Relaxed structures from a DFT study of Mo on Ta's site in Ta2O5 (C2/c)

They can include metastable forms and reference structures, such as a clean host or a free molecule. Learned potentials proposed many of the starting structures, and made any amorphous part.

A periodic cell (MoO50Ta19, charge +1), relaxed in r2SCAN:
70
Lattice="6.4114 -7.3006 0.0282 -7.7548 -2.4335 5.341 -5.068 -7.3006 -5.3974" pbc="T T T"
Ta -0.812 -13.383 -4.126
Ta -3.634 -10.939 -3.976
O -5.342 -6.751 -4.05
Mo -3.648 -6.101 -3.969
O -1.782 -14.942 -3.38
O -1.788 -10.079 -3.377
O 2.16 -11.958 -2.817
O -4.304 -9.471 -2.846
O -0.767 -12.429 -2.562
O -7.188 -10.002 -2.581
O -0.762 -7.574 -2.552
O -3.277 -11.817 -2.034
O 3.132 -9.403 -2
O -3.281 -6.958 -2.04
Ta -7.848 -8.509 -1.464
Ta -1.419 -10.911 -1.425
O 0.359 -10.235 -1.351
O -6.078 -7.791 -1.381
Ta -1.439 -6.074 -1.445
Ta -4.25 -13.308 -1.296
O -6.06 -12.697 -1.342
Ta -4.299 -8.488 -1.283
Ta 2.109 -6.064 -1.264
O 0.335 -5.356 -1.347
Ta 2.137 -10.938 -1.241
O -2.492 -14.272 -0.694
O -8.886 -11.812 -0.715
O -2.454 -9.388 -0.704
O 3.955 -6.957 -0.67
O -2.449 -4.522 -0.695
O -4.962 -10.009 -0.172
O -4.964 -5.147 -0.174
O -4.968 -14.899 -0.064
O 1.441 -7.55 -0.121
O 1.443 -2.671 -0.137
O -7.843 -14.343 0.1
O -1.462 -11.914 0.118
O -7.883 -9.468 0.11
O -1.455 -7.036 0.126
O -1.445 -2.16 0.139
O -3.97 -12.54 0.664
O -10.415 -10.011 0.695
O -3.958 -7.653 0.661
O 2.471 -5.206 0.705
O -3.961 -2.784 0.65
Ta -8.506 -10.982 1.228
Ta -8.524 -6.119 1.229
Ta -2.102 -3.674 1.246
O -6.746 -11.682 1.318
O -0.336 -9.248 1.332
Ta -2.11 -8.535 1.252
O -6.745 -6.815 1.304
O -0.329 -4.382 1.345
Ta -4.964 -10.966 1.401
Ta 1.434 -8.537 1.43
Ta -4.967 -6.111 1.395
O -9.554 -7.661 1.948
O -3.132 -10.083 1.982
O -3.135 -5.206 1.993
O -5.646 -9.476 2.52
O -5.659 -4.597 2.507
O 0.764 -7.065 2.594
O -2.117 -7.56 2.814
O -8.526 -5.137 2.786
O -4.626 -6.951 3.353
O -4.627 -2.091 3.352
Ta -2.781 -10.935 3.932
Ta -2.784 -6.062 3.933
O -1.01 -10.218 4.028
Ta -5.644 -3.63 4.054

A periodic cell (MoO50Ta19, charge -1, atomic moments summing to 1.8 μB), relaxed in r2SCAN:
70
Lattice="6.4114 -7.3006 0.0282 -7.7548 -2.4335 5.341 -5.068 -7.3006 -5.3974" pbc="T T T"
Ta -0.732 -13.436 -4.125
O -5.416 -6.775 -4.057
Ta -3.632 -10.988 -3.963
Mo -3.587 -6.061 -3.925
O -1.787 -14.966 -3.381
O -1.799 -10.082 -3.384
O 2.095 -11.901 -2.804
O -4.309 -9.481 -2.843
O -0.784 -12.433 -2.554
O -7.176 -10.006 -2.581
O -0.765 -7.566 -2.556
O -3.297 -11.834 -2.015
O 3.131 -9.385 -1.994
O -3.264 -6.968 -2.003
Ta -1.44 -10.95 -1.453
Ta -7.846 -8.499 -1.467
O -6.073 -12.677 -1.354
O -6.074 -7.787 -1.376
Ta -1.447 -6.065 -1.448
Ta -4.304 -13.396 -1.26
Ta 2.105 -10.931 -1.255
O 0.324 -10.22 -1.348
Ta -4.295 -8.493 -1.291
O 0.335 -5.358 -1.339
Ta 2.106 -6.063 -1.242
O -2.439 -14.25 -0.704
O -8.86 -11.829 -0.732
O -2.462 -9.387 -0.702
O 3.947 -6.956 -0.671
O -2.459 -4.521 -0.698
O -4.919 -14.897 -0.169
O -4.971 -9.995 -0.162
O -4.972 -5.126 -0.154
O 1.444 -7.579 -0.142
O 1.431 -2.709 -0.13
O -7.866 -14.333 0.102
O -1.446 -11.893 0.131
O -7.837 -9.464 0.1
O -1.438 -7.029 0.128
O -1.447 -2.164 0.13
O -10.332 -10.118 0.615
O -3.953 -12.508 0.676
O -3.957 -7.64 0.67
O 2.442 -5.213 0.686
O -3.953 -2.779 0.668
Ta -8.552 -10.962 1.21
Ta -2.119 -8.537 1.236
Ta -8.522 -6.096 1.223
Ta -2.121 -3.671 1.246
O -6.754 -11.67 1.3
O -0.341 -9.244 1.337
O -6.742 -6.803 1.314
O -0.347 -4.38 1.335
Ta -4.987 -10.968 1.401
Ta 1.434 -8.529 1.441
Ta -4.977 -6.088 1.419
O -3.134 -10.074 1.987
O -9.488 -7.623 1.966
O -3.123 -5.212 1.986
O -5.643 -9.469 2.529
O 0.774 -7.035 2.535
O -5.627 -4.608 2.556
O -2.114 -7.565 2.803
O -8.512 -5.121 2.792
O -4.623 -2.09 3.349
O -4.621 -6.964 3.351
Ta -2.789 -10.933 3.929
Ta -2.786 -6.071 3.938
O -1.018 -10.215 4.015
Ta -5.659 -3.605 4.131

A periodic cell (MoO50Ta19, charge -3, atomic moments summing to 1.9 μB), relaxed in r2SCAN:
70
Lattice="6.4114 -7.3006 0.0282 -7.7548 -2.4335 5.341 -5.068 -7.3006 -5.3974" pbc="T T T"
Ta -0.668 -13.458 -4.154
O -5.392 -6.797 -4.023
Ta -3.645 -11.025 -3.939
Mo -3.48 -6.115 -3.767
O -1.776 -14.965 -3.386
O -1.804 -10.09 -3.412
O -4.343 -9.508 -2.857
O 2.139 -11.887 -2.748
O -0.762 -12.432 -2.579
O -7.172 -10.004 -2.603
O -0.797 -7.577 -2.596
O -3.285 -11.832 -2.035
O 3.149 -9.367 -1.968
O -3.342 -7.039 -1.835
Ta -1.598 -6.044 -1.611
Ta -1.465 -10.967 -1.508
Ta -7.875 -8.491 -1.479
O -6.089 -12.647 -1.371
O 0.295 -10.193 -1.382
O -6.103 -7.787 -1.371
O 0.297 -5.388 -1.372
Ta -4.363 -8.567 -1.269
Ta -4.351 -13.466 -1.17
Ta 2.069 -10.903 -1.233
Ta 2.027 -6.032 -1.22
O -2.401 -14.23 -0.72
O -8.849 -11.845 -0.744
O -2.49 -9.427 -0.699
O 3.966 -6.946 -0.664
O -2.474 -4.497 -0.703
O -4.922 -14.851 -0.121
O -5.015 -10.019 -0.129
O 1.443 -7.582 -0.133
O -4.988 -5.104 -0.133
O 1.425 -2.722 -0.121
O -7.849 -14.332 0.095
O -1.396 -11.875 0.104
O -7.815 -9.482 0.082
O -1.467 -7.039 0.08
O -1.437 -2.153 0.115
O -10.292 -10.147 0.598
O -3.92 -12.473 0.676
O -3.997 -7.663 0.699
O 2.427 -5.219 0.674
O -3.956 -2.767 0.684
Ta -2.08 -8.468 1.148
Ta -8.522 -10.983 1.178
Ta -8.46 -6.032 1.212
Ta -2.115 -3.653 1.213
O -6.729 -11.693 1.324
O -0.331 -9.255 1.329
O -6.716 -6.805 1.316
O -0.357 -4.401 1.318
Ta -4.953 -6.091 1.431
Ta -4.961 -10.96 1.464
Ta 1.425 -8.509 1.466
O -9.435 -7.56 1.841
O -3.133 -10.062 1.996
O -3.117 -5.209 1.974
O -5.659 -9.476 2.551
O 0.767 -7.042 2.558
O -5.622 -4.599 2.564
O -2.11 -7.565 2.787
O -8.472 -5.084 2.8
O -4.635 -6.954 3.358
O -4.618 -2.093 3.355
Ta -2.775 -10.886 3.909
Ta -2.768 -6.094 3.909
O -0.998 -10.189 4.037
Ta -5.658 -3.63 4.163

A periodic cell (MoO50Ta19, charge -2, atomic moments summing to 2.7 μB), relaxed in r2SCAN:
70
Lattice="6.4114 -7.3006 0.0282 -7.7548 -2.4335 5.341 -5.068 -7.3006 -5.3974" pbc="T T T"
Ta -0.711 -13.442 -4.142
O -5.432 -6.808 -4.075
Ta -3.636 -11.004 -3.942
Mo -3.572 -6.1 -3.875
O -1.786 -14.965 -3.385
O -1.796 -10.082 -3.392
O 2.101 -11.883 -2.787
O -4.312 -9.473 -2.847
O -0.768 -12.441 -2.559
O -7.17 -10.002 -2.587
O -0.773 -7.561 -2.568
O -3.286 -11.822 -2.027
O 3.139 -9.369 -1.991
O -3.27 -6.974 -1.924
Ta -1.459 -10.975 -1.469
Ta -7.854 -8.492 -1.469
Ta -1.47 -6.066 -1.453
O -6.092 -12.633 -1.385
O 0.306 -10.217 -1.359
O -6.076 -7.787 -1.372
Ta 2.086 -10.923 -1.259
Ta -4.304 -8.506 -1.281
O 0.326 -5.366 -1.339
Ta -4.349 -13.45 -1.221
Ta 2.096 -6.057 -1.239
O -2.421 -14.246 -0.7
O -8.853 -11.835 -0.743
O -2.461 -9.393 -0.695
O 3.946 -6.952 -0.68
O -2.458 -4.515 -0.696
O -4.957 -14.849 -0.193
O -4.972 -9.994 -0.148
O 1.447 -7.584 -0.148
O -4.978 -5.122 -0.146
O 1.432 -2.713 -0.121
O -7.863 -14.329 0.095
O -1.435 -11.892 0.134
O -7.818 -9.466 0.093
O -1.426 -7.028 0.132
O -1.444 -2.161 0.127
O -10.298 -10.14 0.585
O -3.944 -12.497 0.676
O -3.956 -7.643 0.682
O 2.432 -5.214 0.676
O -3.951 -2.773 0.678
Ta -8.554 -10.962 1.199
Ta -2.112 -8.538 1.223
Ta -8.517 -6.093 1.222
Ta -2.127 -3.663 1.241
O -6.749 -11.676 1.296
O -0.338 -9.248 1.338
O -6.74 -6.807 1.321
O -0.352 -4.378 1.326
Ta -4.987 -10.977 1.415
Ta -4.976 -6.086 1.422
Ta 1.435 -8.517 1.45
O -3.128 -10.071 1.988
O -9.479 -7.608 1.969
O -3.123 -5.213 1.98
O -5.647 -9.469 2.529
O 0.771 -7.029 2.523
O -5.621 -4.606 2.554
O -2.113 -7.566 2.796
O -8.503 -5.114 2.793
O -4.627 -6.965 3.35
O -4.617 -2.09 3.348
Ta -2.786 -10.928 3.925
Ta -2.773 -6.068 3.927
O -1.012 -10.212 4.012
Ta -5.659 -3.615 4.145

A periodic cell (MoO50Ta19, atomic moments summing to 0.9 μB), relaxed in r2SCAN:
70
Lattice="6.4114 -7.3006 0.0282 -7.7548 -2.4335 5.341 -5.068 -7.3006 -5.3974" pbc="T T T"
Ta -0.74 -13.427 -4.115
Ta -3.628 -10.96 -3.993
O -5.389 -6.804 -4.03
Mo -3.614 -6.067 -3.958
O -1.79 -14.95 -3.377
O -1.794 -10.084 -3.384
O -4.299 -9.472 -2.851
O 2.087 -11.921 -2.811
O -0.787 -12.43 -2.552
O -7.181 -10.004 -2.578
O -0.773 -7.57 -2.553
O -3.293 -11.813 -2.03
O 3.131 -9.395 -1.999
O -3.281 -6.946 -2.043
Ta -7.845 -8.506 -1.467
Ta -1.41 -10.919 -1.445
O -6.076 -7.792 -1.374
Ta -1.436 -6.068 -1.446
Ta -4.247 -13.309 -1.294
O -6.058 -12.704 -1.337
Ta 2.126 -10.941 -1.259
O 0.346 -10.213 -1.341
Ta -4.292 -8.49 -1.293
O 0.337 -5.356 -1.342
Ta 2.114 -6.058 -1.244
O -2.477 -14.257 -0.696
O -8.867 -11.831 -0.728
O -2.457 -9.382 -0.711
O 3.952 -6.958 -0.662
O -2.457 -4.521 -0.697
O -4.963 -10.001 -0.171
O -4.967 -5.131 -0.162
O 1.425 -2.715 -0.165
O -4.932 -14.912 -0.078
O 1.44 -7.558 -0.12
O -7.847 -14.351 0.104
O -1.462 -11.898 0.12
O -7.86 -9.457 0.106
O -1.45 -7.03 0.126
O -1.448 -2.167 0.129
O -10.374 -10.115 0.629
O -3.97 -12.529 0.668
O -3.956 -7.643 0.661
O 2.46 -5.207 0.696
O -3.956 -2.78 0.67
Ta -8.551 -10.961 1.212
Ta -2.12 -8.537 1.243
Ta -8.522 -6.104 1.224
Ta -2.11 -3.676 1.249
O -6.759 -11.663 1.3
O -0.34 -9.241 1.334
O -6.744 -6.804 1.308
O -0.336 -4.379 1.346
Ta -4.988 -10.962 1.4
Ta 1.437 -8.543 1.434
Ta -4.972 -6.092 1.41
O -3.137 -10.077 1.983
O -9.526 -7.638 1.963
O -3.121 -5.213 1.991
O -5.645 -9.474 2.534
O -5.632 -4.604 2.534
O 0.763 -7.059 2.594
O -2.113 -7.567 2.809
O -8.517 -5.125 2.785
O -4.618 -6.962 3.353
O -4.624 -2.089 3.355
Ta -2.787 -10.934 3.929
Ta -2.781 -6.073 3.94
O -1.016 -10.213 4.019
Ta -5.653 -3.612 4.102

A periodic cell (MoO120Ta47, charge +1), relaxed in r2SCAN:
168
Lattice="-12.8228 0 -0.0563 -3.7247 7.3006 -10.7666 -3.7247 -7.3006 -10.7666" pbc="T T T"
O -17.862 -0.277 -20.825
O -7.718 0.533 -20.179
O -10.562 -0.344 -19.551
O -13.073 0.276 -19.022
O -15.964 -0.272 -18.74
O -12.068 -2.081 -18.178
O -18.481 0.353 -18.228
Ta -10.225 -1.2 -17.591
Ta -16.64 1.232 -17.638
O -14.863 1.945 -17.55
O -8.45 -0.487 -17.515
Ta -13.085 1.246 -17.455
Ta -6.673 -1.193 -17.413
O -17.658 -2.085 -16.888
O -11.247 0.351 -16.863
O -17.655 2.779 -16.893
O -7.346 -2.697 -16.296
O -13.763 -0.26 -16.349
O -7.344 2.157 -16.305
O -16.647 0.271 -16.065
O -10.229 -2.16 -16.022
O -10.231 2.708 -16.033
O -12.743 -2.767 -15.492
O -6.33 -0.343 -15.469
O -12.743 2.091 -15.504
Ta -10.903 -3.665 -14.91
Ta -17.312 -1.231 -14.943
Ta -10.899 1.203 -14.916
O -15.533 2.925 -14.856
Ta -17.308 3.629 -14.945
O -9.127 -4.367 -14.812
O -15.532 -1.931 -14.847
Ta -13.76 -1.211 -14.781
O -9.126 0.496 -14.821
Ta -13.755 3.625 -14.768
Ta -7.348 -3.664 -14.73
Ta -7.348 1.199 -14.728
O -11.916 -0.34 -14.175
O -5.507 2.091 -14.151
O -11.931 4.534 -14.174
O -5.5 -2.779 -14.142
O -14.452 5.143 -13.657
O -14.438 -4.614 -13.598
O -8.011 -2.162 -13.61
O -14.423 0.279 -13.649
O -8.019 2.704 -13.617
O -17.316 -5.139 -13.373
O -17.313 -0.263 -13.374
O -10.913 2.178 -13.35
O -17.316 4.599 -13.379
O -10.913 -2.692 -13.342
O -7.001 -4.522 -12.776
O -13.421 -2.068 -12.821
O -6.998 0.349 -12.784
O -13.421 2.792 -12.813
O -7.005 5.213 -12.789
Ta -11.576 -6.069 -12.227
Ta -5.154 -3.634 -12.205
Ta -11.547 -1.176 -12.227
Ta -5.159 1.242 -12.2
O -16.205 1.946 -12.166
Ta -11.58 3.677 -12.23
Ta -5.166 6.099 -12.205
Ta -8.021 -6.069 -12.056
O -9.802 -5.363 -12.123
Ta -14.381 -3.565 -12.086
O -16.192 -2.956 -12.137
O -9.781 -0.482 -12.127
Ta -14.43 1.24 -12.075
O -9.802 4.378 -12.137
Ta -14.442 6.091 -12.1
Ta -8.002 -1.195 -12.043
Ta -8.024 3.668 -12.048
O -12.624 -4.528 -11.484
O -6.172 -2.091 -11.459
O -12.586 0.353 -11.496
O -6.18 2.784 -11.464
O -12.608 5.233 -11.478
O -15.095 -0.272 -10.963
O -15.104 -5.168 -10.858
O -8.685 -2.702 -10.93
O -8.69 2.169 -10.928
O -15.097 4.629 -10.938
O -8.686 7.035 -10.927
O -11.609 -7.03 -10.65
O -11.593 -2.171 -10.673
O -11.583 2.712 -10.663
O -5.14 -4.612 -10.634
O -5.163 0.272 -10.632
O -5.165 5.143 -10.63
O -7.659 -5.213 -10.087
O -14.1 -2.798 -10.125
O -7.672 -0.343 -10.095
O -14.089 2.092 -10.13
O -7.673 4.523 -10.101
Ta -5.875 -6.075 -9.522
O -10.466 -4.372 -9.454
Ta -12.247 -3.673 -9.537
Ta -5.831 -1.225 -9.512
O -10.47 0.5 -9.454
Ta -12.247 1.204 -9.544
Ta -5.833 3.633 -9.516
Ta -12.22 6.05 -9.534
Mo -15.126 -6.106 -9.393
Ta -8.697 -3.648 -9.354
O -4.057 -1.94 -9.421
Ta -15.108 -1.227 -9.387
Ta -8.692 1.203 -9.359
O -4.056 2.929 -9.428
Ta -15.105 3.633 -9.382
O -10.46 5.354 -9.444
Ta -8.678 6.065 -9.36
O -13.274 -5.223 -8.818
O -6.85 -2.776 -8.777
O -13.263 -0.346 -8.81
O -6.851 2.091 -8.775
O -13.263 4.528 -8.806
O -2.911 -4.651 -8.221
O -9.363 -2.158 -8.243
O -2.951 0.27 -8.217
O -9.36 2.703 -8.238
O -2.953 5.135 -8.211
O -5.826 -5.134 -7.952
O -12.248 -2.702 -7.976
O -12.25 2.17 -7.977
O -5.837 -0.264 -7.941
O -5.839 4.602 -7.948
O -8.333 -4.513 -7.417
O -14.759 -2.098 -7.448
O -8.348 0.351 -7.409
O -14.758 2.783 -7.443
Ta -12.919 -1.194 -6.861
Ta -12.916 3.67 -6.855
Ta -6.506 -3.616 -6.827
O -4.715 -2.939 -6.758
O -11.143 -0.488 -6.767
Ta -6.506 1.242 -6.828
O -11.139 4.378 -6.766
Ta -9.368 -1.185 -6.672
O -4.729 1.945 -6.736
Ta -9.361 3.675 -6.673
Ta -2.941 -3.639 -6.638
Ta -2.954 1.241 -6.646
O -7.52 -2.08 -6.091
O -13.936 0.347 -6.125
O -7.525 2.785 -6.085
O -10.029 -2.699 -5.563
O -3.623 -0.268 -5.535
O -10.037 2.18 -5.543
O -12.924 -2.164 -5.295
O -6.514 0.277 -5.256
O -12.92 2.703 -5.289
O -2.612 -2.788 -4.721
O -9.024 -0.34 -4.725
O -2.608 2.089 -4.701
Ta -13.591 1.197 -4.177
O -5.404 -1.938 -4.059
Ta -7.177 -1.227 -4.146
O -11.814 0.494 -4.082
Ta -3.625 -1.237 -3.969
Ta -10.04 1.202 -3.985
O -1.789 -0.348 -3.387
O -8.2 2.093 -3.394
O -4.3 0.268 -2.853
O -7.186 -0.267 -2.568
O -9.7 0.346 -2.028
O -12.491 -0.485 -1.393
O -2.454 0.348 -0.697

A periodic cell (MoO120Ta47, charge -1, atomic moments summing to 1.8 μB), relaxed in r2SCAN:
168
Lattice="-12.8228 0 -0.0563 -3.7247 7.3006 -10.7666 -3.7247 -7.3006 -10.7666" pbc="T T T"
O -17.784 -0.386 -20.912
O -7.805 0.515 -20.202
O -10.585 -0.359 -19.538
O -13.095 0.266 -19
O -15.975 -0.271 -18.738
O -12.08 -2.092 -18.178
O -18.473 0.334 -18.186
Ta -10.24 -1.193 -17.606
Ta -16.65 1.238 -17.632
O -8.462 -0.49 -17.509
O -14.869 1.939 -17.517
Ta -6.686 -1.191 -17.428
Ta -13.095 1.237 -17.432
O -17.664 -2.088 -16.892
O -11.252 0.346 -16.856
O -17.662 2.78 -16.881
O -7.345 -2.7 -16.3
O -13.758 -0.273 -16.313
O -7.349 2.165 -16.294
O -16.646 0.27 -16.056
O -10.241 -2.167 -16.037
O -10.238 2.701 -16.023
O -12.748 -2.788 -15.497
O -6.34 -0.348 -15.468
O -12.75 2.091 -15.486
Ta -10.902 -3.67 -14.916
Ta -17.318 -1.231 -14.949
Ta -10.911 1.201 -14.912
Ta -17.322 3.632 -14.94
O -9.125 -4.374 -14.828
O -15.545 -1.946 -14.849
O -9.132 0.493 -14.821
O -15.545 2.93 -14.839
Ta -7.348 -3.665 -14.732
Ta -13.766 -1.248 -14.746
Ta -7.356 1.195 -14.729
Ta -13.772 3.646 -14.741
O -5.511 -2.777 -14.152
O -11.927 -0.347 -14.177
O -11.916 4.515 -14.173
O -5.513 2.086 -14.146
O -14.422 -4.6 -13.652
O -8.022 -2.164 -13.615
O -14.437 0.261 -13.635
O -8.021 2.7 -13.608
O -14.417 5.133 -13.613
O -17.32 -5.133 -13.376
O -17.322 -0.27 -13.375
O -17.326 4.599 -13.37
O -10.902 -2.703 -13.35
O -10.907 2.16 -13.338
O -7.006 -4.519 -12.788
O -13.416 -2.098 -12.806
O -7.008 0.346 -12.78
O -13.415 2.773 -12.804
O -7.009 5.213 -12.779
Ta -11.572 -6.066 -12.228
Ta -5.169 -3.631 -12.196
Ta -11.588 -1.206 -12.232
Ta -5.166 1.232 -12.202
O -16.212 1.938 -12.163
Ta -11.576 3.669 -12.224
Ta -5.167 6.104 -12.197
O -9.798 -5.355 -12.146
O -16.21 -2.935 -12.149
O -9.805 -0.493 -12.143
Ta -14.435 1.232 -12.07
O -9.798 4.373 -12.135
Ta -8.023 -6.058 -12.036
Ta -14.445 -3.671 -12.048
Ta -8.032 -1.199 -12.044
Ta -8.023 3.67 -12.04
Ta -14.442 6.129 -12.037
O -12.571 -4.517 -11.492
O -6.183 -2.081 -11.464
O -12.596 0.347 -11.489
O -6.183 2.777 -11.462
O -12.587 5.204 -11.494
O -15.069 -5.161 -10.963
O -15.104 -0.27 -10.953
O -15.113 4.586 -10.961
O -8.693 -2.696 -10.928
O -8.693 2.162 -10.927
O -8.694 7.034 -10.928
O -11.561 -7.031 -10.663
O -11.571 -2.153 -10.659
O -11.577 2.699 -10.655
O -5.18 -4.591 -10.635
O -5.167 0.269 -10.632
O -5.17 5.132 -10.631
O -7.692 -5.204 -10.112
O -14.084 -2.778 -10.116
O -7.677 -0.346 -10.098
O -14.09 2.083 -10.123
O -7.681 4.519 -10.096
Ta -5.796 -6.133 -9.519
O -10.462 -4.37 -9.451
Ta -12.238 -3.665 -9.539
Ta -5.836 -1.24 -9.518
Ta -12.248 1.196 -9.544
Ta -5.84 3.632 -9.515
O -10.476 5.365 -9.46
Ta -12.271 6.076 -9.548
Ta -8.685 -3.678 -9.363
O -4.059 -1.943 -9.421
Ta -15.104 -1.241 -9.386
O -10.472 0.489 -9.45
Ta -8.696 1.195 -9.358
O -4.065 2.921 -9.424
Ta -15.11 3.629 -9.392
Ta -8.706 6.07 -9.358
Mo -15.055 -6.066 -9.344
O -13.203 -5.19 -8.793
O -6.852 -2.776 -8.779
O -13.267 -0.345 -8.804
O -6.856 2.085 -8.78
O -13.27 4.513 -8.805
O -2.97 -4.605 -8.207
O -9.361 -2.163 -8.242
O -2.952 0.266 -8.213
O -9.366 2.7 -8.246
O -2.959 5.128 -8.22
O -12.234 -2.688 -7.97
O -5.838 -0.267 -7.952
O -12.251 2.162 -7.974
O -5.849 -5.134 -7.942
O -5.84 4.592 -7.944
O -8.362 -4.521 -7.41
O -14.757 -2.088 -7.441
O -8.348 0.347 -7.413
O -14.762 2.776 -7.44
Ta -12.912 -1.2 -6.857
Ta -12.924 3.671 -6.862
Ta -6.499 -3.651 -6.84
O -11.139 -0.49 -6.76
Ta -6.508 1.233 -6.832
O -11.146 4.372 -6.767
Ta -2.957 -3.635 -6.652
O -4.735 -2.921 -6.736
Ta -9.36 -1.205 -6.672
O -4.731 1.939 -6.74
Ta -9.37 3.666 -6.675
Ta -2.955 1.233 -6.646
O -7.527 -2.091 -6.093
O -13.938 0.346 -6.12
O -7.525 2.778 -6.098
O -10.033 2.158 -5.566
O -10.042 -2.698 -5.549
O -3.625 -0.27 -5.53
O -12.923 -2.163 -5.286
O -6.507 0.266 -5.265
O -12.925 2.701 -5.293
O -2.611 -2.778 -4.693
O -9.017 -0.347 -4.725
O -2.61 2.086 -4.701
Ta -7.183 -1.242 -4.15
Ta -13.591 1.197 -4.175
O -5.403 -1.942 -4.053
O -11.815 0.492 -4.084
Ta -3.63 -1.234 -3.959
Ta -10.039 1.202 -3.987
O -1.786 -0.346 -3.379
O -8.191 2.085 -3.417
O -4.293 0.268 -2.841
O -7.182 -0.27 -2.584
O -9.69 0.35 -2.043
O -12.492 -0.489 -1.409
O -2.463 0.344 -0.7

A periodic cell (MoO120Ta47, charge -3, atomic moments summing to 1.9 μB), relaxed in r2SCAN:
168
Lattice="-12.8228 0 -0.0563 -3.7247 7.3006 -10.7666 -3.7247 -7.3006 -10.7666" pbc="T T T"
O -7.837 0.472 -20.216
O -10.598 -0.361 -19.539
O -13.11 0.258 -18.997
O -15.996 -0.267 -18.753
O -12.085 -2.099 -18.182
O -18.489 0.328 -18.097
Ta -10.256 -1.187 -17.618
Ta -16.683 1.241 -17.642
O -8.478 -0.497 -17.507
O -14.883 1.932 -17.504
Ta -6.706 -1.205 -17.416
Ta -13.126 1.227 -17.408
O -17.677 -2.105 -16.885
O -11.246 0.345 -16.861
O -17.675 2.785 -16.882
O -7.357 -2.71 -16.293
O -13.747 -0.282 -16.304
O -7.366 2.17 -16.285
O -16.653 0.263 -16.052
O -10.253 -2.173 -16.048
O -10.245 2.698 -16.025
O -12.754 -2.799 -15.501
O -6.363 -0.359 -15.451
O -12.752 2.086 -15.487
Ta -17.317 -1.224 -14.965
Ta -10.898 -3.672 -14.927
O -15.554 -1.963 -14.862
Ta -10.919 1.193 -14.917
Ta -17.332 3.629 -14.947
O -9.129 -4.384 -14.834
O -9.14 0.485 -14.824
O -15.555 2.921 -14.837
Ta -7.349 -3.67 -14.717
Ta -13.779 -1.274 -14.721
Ta -7.364 1.191 -14.729
Ta -13.786 3.64 -14.729
O -5.532 -2.785 -14.155
O -11.928 -0.348 -14.19
O -5.526 2.079 -14.158
O -11.908 4.504 -14.184
O -14.425 -4.59 -13.682
O -8.041 -2.172 -13.61
O -14.451 0.253 -13.635
O -8.03 2.699 -13.603
O -14.406 5.128 -13.621
O -17.324 -5.129 -13.382
O -10.892 -2.711 -13.358
O -17.339 -0.27 -13.377
O -17.334 4.6 -13.369
O -10.903 2.151 -13.341
O -7.018 -4.526 -12.788
O -13.399 -2.085 -12.823
O -7.03 0.345 -12.773
O -13.409 2.762 -12.805
O -7.017 5.219 -12.777
Ta -11.583 -6.066 -12.234
O -9.807 -5.354 -12.159
Ta -5.171 -3.609 -12.208
O -16.236 -2.895 -12.174
Ta -11.631 -1.228 -12.242
O -9.828 -0.5 -12.158
Ta -5.174 1.229 -12.215
O -16.226 1.935 -12.156
Ta -11.575 3.661 -12.234
Ta -5.171 6.099 -12.205
Ta -14.447 1.229 -12.069
O -9.799 4.368 -12.135
Ta -8.036 -6.06 -12.035
Ta -14.502 -3.741 -12.007
Ta -8.068 -1.194 -12.042
Ta -8.024 3.665 -12.035
Ta -14.448 6.129 -12.032
O -12.565 -4.52 -11.49
O -6.197 -2.081 -11.467
O -12.6 0.343 -11.494
O -6.192 2.782 -11.47
O -12.582 5.189 -11.509
O -15.113 -5.148 -11.011
O -15.126 4.571 -10.98
O -8.708 -2.696 -10.923
O -15.109 -0.268 -10.945
O -8.702 2.159 -10.924
O -8.705 7.03 -10.934
O -11.549 -7.035 -10.67
O -11.576 -2.153 -10.654
O -11.578 2.694 -10.66
O -5.194 -4.588 -10.648
O -5.187 0.271 -10.628
O -5.176 5.13 -10.635
O -14.031 6.864 -10.184
O -7.722 -5.203 -10.124
O -14.09 -2.779 -10.127
O -7.698 -0.351 -10.101
O -14.09 2.086 -10.124
O -7.686 4.521 -10.095
Ta -12.258 1.197 -9.552
Ta -12.278 6.071 -9.56
Ta -5.79 -6.135 -9.544
Ta -12.241 -3.671 -9.543
Ta -5.845 -1.238 -9.532
O -10.48 0.491 -9.451
Ta -5.851 3.632 -9.52
O -10.476 5.351 -9.467
O -10.469 -4.377 -9.446
Ta -8.691 -3.683 -9.355
O -4.071 -1.941 -9.43
Ta -15.108 -1.252 -9.383
Ta -8.706 1.191 -9.352
O -4.074 2.923 -9.426
Ta -15.12 3.631 -9.396
Ta -8.722 6.079 -9.351
Mo -15.062 -6.119 -9.29
O -13.214 -5.18 -8.787
O -6.868 -2.78 -8.783
O -13.279 -0.347 -8.812
O -6.863 2.083 -8.782
O -13.268 4.5 -8.806
O -2.989 -4.578 -8.194
O -9.375 -2.163 -8.24
O -2.963 0.264 -8.216
O -9.374 2.702 -8.248
O -2.953 5.13 -8.227
O -5.856 -5.135 -7.95
O -12.237 -2.684 -7.975
O -5.85 -0.272 -7.954
O -12.258 2.153 -7.975
O -5.841 4.588 -7.947
O -8.379 -4.526 -7.412
O -14.758 -2.075 -7.439
O -8.355 0.347 -7.413
O -14.772 2.773 -7.44
Ta -6.507 -3.667 -6.853
Ta -12.919 -1.198 -6.866
Ta -12.935 3.666 -6.869
O -11.144 -0.491 -6.754
Ta -6.513 1.224 -6.839
O -11.152 4.366 -6.774
Ta -2.979 -3.629 -6.66
O -4.761 -2.908 -6.733
Ta -9.367 -1.215 -6.664
O -4.737 1.937 -6.746
Ta -9.379 3.662 -6.671
Ta -2.962 1.227 -6.647
O -7.538 -2.094 -6.098
O -13.943 0.349 -6.123
O -7.53 2.769 -6.104
O -10.039 2.145 -5.583
O -10.049 -2.703 -5.547
O -3.632 -0.27 -5.531
O -12.935 -2.165 -5.293
O -6.508 0.263 -5.269
O -12.924 2.694 -5.298
O -2.622 -2.774 -4.672
O -9.018 -0.346 -4.723
O -2.615 2.083 -4.701
Ta -7.198 -1.244 -4.157
Ta -13.596 1.197 -4.177
O -5.412 -1.941 -4.054
O -11.822 0.486 -4.085
Ta -3.64 -1.239 -3.956
Ta -10.05 1.218 -3.982
O -1.792 -0.343 -3.38
O -8.192 2.08 -3.425
O -4.301 0.268 -2.844
O -7.188 -0.277 -2.588
O -9.692 0.351 -2.052
O -12.497 -0.491 -1.422
O -2.476 0.343 -0.703
